Relaxed structures: Fm-3m Al(110) on Pbam Y4C5(100)

12 cells of Al(110) on 3 of Y4C5(100), with [1-10] along [001]; the film is strained by +0.1% and −2.4% in the plane and +1.2% along its normal. The learned potential PET-MAD placed the film on the substrate, for up to three pairs of terminations. DFT then relaxed up to 6 Å on each side of the interface, with the rest of the substrate held and the rest of the film rigid, and the same atoms of each slab alone.

The interface (Al108C60Y48), relaxed in r2SCAN+rVV10:
216
Lattice="10.9839 0 0 0 11.9391 0 0 0 40.32" pbc="T T F"
Y 1.835 5.549 7.21
Y 5.496 5.549 7.21
Y 9.158 5.549 7.21
C 1.835 3.21 7.797
C 5.496 3.21 7.797
C 9.158 3.21 7.797
Y 0.009 8.398 8.179
Y 3.67 8.398 8.179
Y 7.332 8.398 8.179
C 1.832 2.118 8.446
C 5.494 2.118 8.446
C 9.155 2.118 8.446
C 0.003 6.013 8.71
C 3.665 6.013 8.71
C 7.326 6.013 8.71
Y 0.002 3.612 9.476
Y 3.663 3.612 9.476
Y 7.325 3.612 9.476
C 1.828 10.061 9.615
C 5.489 10.061 9.615
C 9.151 10.061 9.615
C 1.84 8.735 9.704
C 5.501 8.735 9.704
C 9.162 8.735 9.704
Y 1.828 0.486 10.39
Y 5.49 0.486 10.39
Y 9.151 0.486 10.39
Y 1.836 6.481 10.428
Y 5.497 6.481 10.428
Y 9.158 6.481 10.428
C 1.833 2.826 11.153
C 5.494 2.826 11.153
C 9.156 2.826 11.153
C 1.828 4.129 11.383
C 5.489 4.129 11.383
C 9.151 4.129 11.383
Y 0.002 9.605 11.369
Y 3.663 9.605 11.369
Y 7.324 9.605 11.369
C 3.66 0.016 12.05
C 7.321 0.016 12.05
C 10.983 0.016 12.05
C 1.831 7.83 12.702
C 5.492 7.83 12.702
C 9.153 7.83 12.702
Y 0 2.34 12.764
Y 3.661 2.34 12.764
Y 7.323 2.34 12.764
C 1.831 9.13 12.971
C 5.492 9.13 12.971
C 9.153 9.13 12.971
Y 1.831 5.461 13.735
Y 5.492 5.461 13.735
Y 9.153 5.461 13.735
Y 1.831 11.431 13.666
Y 5.492 11.431 13.666
Y 9.153 11.431 13.666
C 1.831 3.161 14.43
C 5.492 3.161 14.43
C 9.153 3.161 14.43
C 1.83 1.868 14.707
C 5.495 1.866 14.696
Y 0.001 8.291 14.661
Y 3.659 8.289 14.657
Y 7.323 8.291 14.655
C 9.155 1.877 14.757
C 3.661 5.985 15.331
C 7.327 5.987 15.337
C 10.982 5.985 15.339
Y 3.664 3.652 16.017
Y 7.331 3.659 16.031
Y 10.982 3.659 16.035
C 1.813 10.104 16.037
C 5.496 10.105 16.03
C 9.169 10.139 16.053
C 5.495 8.797 16.241
C 9.162 8.832 16.245
C 1.819 8.801 16.258
Y 1.828 0.503 17.008
Y 5.504 0.51 16.997
Y 9.169 0.543 17.022
Y 1.833 6.458 17.026
Y 5.494 6.458 17.021
Y 9.149 6.483 17.028
C 1.836 2.786 17.68
C 5.506 2.788 17.667
C 9.168 2.827 17.802
C 1.836 4.099 17.763
C 5.497 4.102 17.759
C 9.158 4.135 17.81
Y 3.665 9.608 17.921
Y 7.324 9.609 17.934
Y 10.974 9.573 18.001
C 0.016 0.032 18.594
C 7.325 0.03 18.584
C 3.668 11.918 18.589
C 1.865 7.964 18.979
C 5.489 7.976 18.961
C 9.105 7.987 18.981
Y 3.685 2.487 19.23
Y 7.242 2.58 19.337
Y 0.104 2.567 19.351
C 1.888 9.043 19.683
C 5.48 9.06 19.653
C 9.085 9.062 19.706
Y 9.17 11.485 20.139
Y 1.789 11.456 20.196
Y 5.548 11.471 20.173
Al 2.301 4.726 21.187
Al 5.242 4.74 21.155
Al 7.94 5.269 21.67
Al 10.645 5.287 21.712
Al 5.151 8.947 21.733
Al 2.479 8.971 21.735
Al 7.95 9.171 21.694
Al 5.162 1.9 21.838
Al 10.702 9.304 21.826
Al 2.383 1.831 21.883
Al 7.863 1.406 22.087
Al 10.666 1.35 22.098
Al 3.803 6.65 22.545
Al 3.799 11.253 22.942
Al 1.09 7.216 23.116
Al 6.538 7.194 23.09
Al 9.31 7.305 23.132
Al 6.52 11.195 23.156
Al 9.288 3.412 23.293
Al 6.572 3.502 23.346
Al 3.787 3.606 23.327
Al 9.272 11.236 23.271
Al 1.105 11.259 23.252
Al 1.005 3.483 23.367
Al 2.448 1.392 24.625
Al 5.17 1.373 24.579
Al 2.475 9.279 24.606
Al 5.144 9.265 24.598
Al 7.892 9.282 24.617
Al 10.694 9.301 24.643
Al 7.907 1.36 24.73
Al 10.673 1.358 24.739
Al 7.932 5.423 24.664
Al 10.658 5.423 24.672
Al 2.441 5.482 24.7
Al 5.16 5.485 24.697
Al 3.811 11.336 26.034
Al 1.069 3.401 26.111
Al 3.807 3.395 26.099
Al 6.536 3.398 26.103
Al 9.293 3.402 26.093
Al 1.06 7.393 26.095
Al 3.805 7.411 26.125
Al 6.55 7.39 26.095
Al 9.298 7.385 26.091
Al 1.086 11.324 26.076
Al 6.521 11.318 26.054
Al 9.29 11.309 26.083
Al 2.431 1.408 27.475
Al 5.177 1.408 27.475
Al 7.923 1.408 27.475
Al 10.669 1.408 27.475
Al 2.431 5.387 27.475
Al 5.177 5.387 27.475
Al 7.923 5.387 27.475
Al 10.669 5.387 27.475
Al 2.431 9.367 27.475
Al 5.177 9.367 27.475
Al 7.923 9.367 27.475
Al 10.669 9.367 27.475
Al 1.059 3.397 28.927
Al 3.804 3.397 28.927
Al 6.551 3.397 28.927
Al 9.296 3.397 28.927
Al 1.059 7.376 28.927
Al 3.804 7.376 28.927
Al 6.551 7.376 28.927
Al 9.296 7.376 28.927
Al 1.059 11.356 28.927
Al 3.804 11.356 28.927
Al 6.551 11.356 28.927
Al 9.296 11.356 28.927
Al 2.432 1.408 30.311
Al 5.178 1.408 30.311
Al 7.924 1.408 30.311
Al 10.67 1.408 30.311
Al 2.432 5.387 30.311
Al 5.178 5.387 30.311
Al 7.924 5.387 30.311
Al 10.67 5.387 30.311
Al 2.432 9.367 30.311
Al 5.178 9.367 30.311
Al 7.924 9.367 30.311
Al 10.67 9.367 30.311
Al 1.058 3.397 31.788
Al 3.804 3.397 31.788
Al 6.55 3.397 31.788
Al 9.296 3.397 31.788
Al 1.058 7.377 31.788
Al 3.804 7.377 31.788
Al 6.55 7.377 31.788
Al 9.296 7.377 31.788
Al 1.058 11.357 31.788
Al 3.804 11.357 31.788
Al 6.55 11.357 31.788
Al 9.296 11.357 31.788
Al 2.431 1.409 33.131
Al 5.177 1.409 33.131
Al 7.923 1.409 33.131
Al 10.669 1.409 33.131
Al 2.431 5.389 33.131
Al 5.177 5.389 33.131
Al 7.923 5.389 33.131
Al 10.669 5.389 33.131
Al 2.431 9.369 33.131
Al 5.177 9.369 33.131
Al 7.923 9.369 33.131
Al 10.669 9.369 33.131

The strained slab of Fm-3m Al(110) alone (Al108), relaxed in r2SCAN+rVV10:
108
Lattice="10.9839 0 0 0 11.9391 0 0 0 25.6" pbc="T T F"
Al 2.442 1.363 7.147
Al 5.188 1.363 7.147
Al 7.934 1.363 7.147
Al 10.68 1.363 7.147
Al 2.442 5.343 7.147
Al 5.188 5.343 7.147
Al 7.934 5.343 7.147
Al 10.68 5.343 7.147
Al 2.442 9.322 7.147
Al 5.188 9.322 7.147
Al 7.934 9.322 7.147
Al 10.68 9.322 7.147
Al 1.069 3.354 8.517
Al 3.815 3.354 8.517
Al 6.561 3.354 8.517
Al 9.307 3.354 8.517
Al 1.069 7.333 8.517
Al 3.815 7.333 8.517
Al 6.561 7.333 8.517
Al 9.307 7.333 8.517
Al 1.069 11.313 8.517
Al 3.815 11.313 8.516
Al 6.561 11.313 8.517
Al 9.307 11.313 8.517
Al 2.442 1.364 9.962
Al 5.188 1.364 9.961
Al 7.934 1.364 9.962
Al 10.68 1.364 9.962
Al 2.442 5.344 9.962
Al 5.188 5.344 9.962
Al 7.934 5.344 9.961
Al 10.68 5.344 9.962
Al 2.442 9.323 9.962
Al 5.188 9.323 9.961
Al 7.934 9.323 9.962
Al 10.68 9.323 9.962
Al 1.069 3.354 11.388
Al 3.814 3.354 11.388
Al 6.561 3.354 11.388
Al 9.306 3.354 11.388
Al 1.068 7.334 11.388
Al 3.815 7.334 11.388
Al 6.561 7.334 11.388
Al 9.306 7.334 11.388
Al 1.069 11.314 11.388
Al 3.814 11.314 11.388
Al 6.561 11.314 11.388
Al 9.306 11.314 11.388
Al 2.441 1.365 12.793
Al 5.187 1.365 12.793
Al 7.933 1.365 12.793
Al 10.679 1.365 12.793
Al 2.441 5.345 12.793
Al 5.187 5.345 12.793
Al 7.933 5.345 12.793
Al 10.679 5.345 12.793
Al 2.441 9.325 12.793
Al 5.187 9.325 12.793
Al 7.933 9.325 12.793
Al 10.679 9.325 12.793
Al 1.069 3.354 14.245
Al 3.815 3.354 14.245
Al 6.561 3.354 14.245
Al 9.307 3.354 14.245
Al 1.069 7.334 14.245
Al 3.815 7.334 14.245
Al 6.561 7.334 14.245
Al 9.307 7.334 14.245
Al 1.069 11.313 14.245
Al 3.815 11.313 14.245
Al 6.561 11.313 14.245
Al 9.307 11.313 14.245
Al 2.442 1.365 15.63
Al 5.188 1.365 15.63
Al 7.934 1.365 15.63
Al 10.68 1.365 15.63
Al 2.442 5.345 15.63
Al 5.188 5.345 15.63
Al 7.934 5.345 15.63
Al 10.68 5.345 15.63
Al 2.442 9.325 15.63
Al 5.188 9.325 15.63
Al 7.934 9.325 15.63
Al 10.68 9.325 15.63
Al 1.068 3.355 17.106
Al 3.814 3.355 17.106
Al 6.56 3.355 17.106
Al 9.306 3.355 17.106
Al 1.068 7.335 17.106
Al 3.814 7.335 17.106
Al 6.56 7.335 17.106
Al 9.306 7.335 17.106
Al 1.068 11.314 17.106
Al 3.814 11.314 17.106
Al 6.56 11.314 17.106
Al 9.306 11.314 17.106
Al 2.441 1.367 18.449
Al 5.187 1.367 18.449
Al 7.933 1.367 18.449
Al 10.679 1.367 18.449
Al 2.441 5.347 18.449
Al 5.187 5.347 18.449
Al 7.933 5.347 18.449
Al 10.679 5.347 18.449
Al 2.441 9.326 18.449
Al 5.187 9.326 18.449
Al 7.933 9.326 18.449
Al 10.679 9.326 18.449
